Relaxed point defects in Nb3Bi (Pm-3n)

Each is one defect in a periodic cell, named by the atoms that it adds and removes. Nearby atoms may have rearranged, and its site needn't be the most stable one. Unless it was free, the lattice is the bulk crystal's, which may come from another functional.

One interstitial O atom (Bi4Nb12O), relaxed in r2SCAN with the lattice free:
17
Lattice="5.374 5.4941 -0.0006 5.3746 0.0012 5.3746 5.3746 0 -5.3746" pbc="T T T"
O 5.465 1.381 -2.75
Bi 8.186 2.691 -2.75
Nb 9.467 5.325 -2.75
Nb 12.212 5.325 -2.75
Nb 10.839 2.795 -1.407
Nb 5.465 2.931 -1.378
Nb 2.778 1.381 -0.063
Nb 8.152 1.382 -0.063
Nb 8.152 4.128 -0.063
Nb 13.527 4.129 -0.063
Bi 5.465 0.072 -0.028
Nb 5.465 2.795 1.281
Nb 10.839 2.932 1.252
Bi 8.118 2.691 2.624
Nb 9.496 5.463 2.624
Nb 12.182 5.463 2.624
Bi 5.465 0.073 5.278
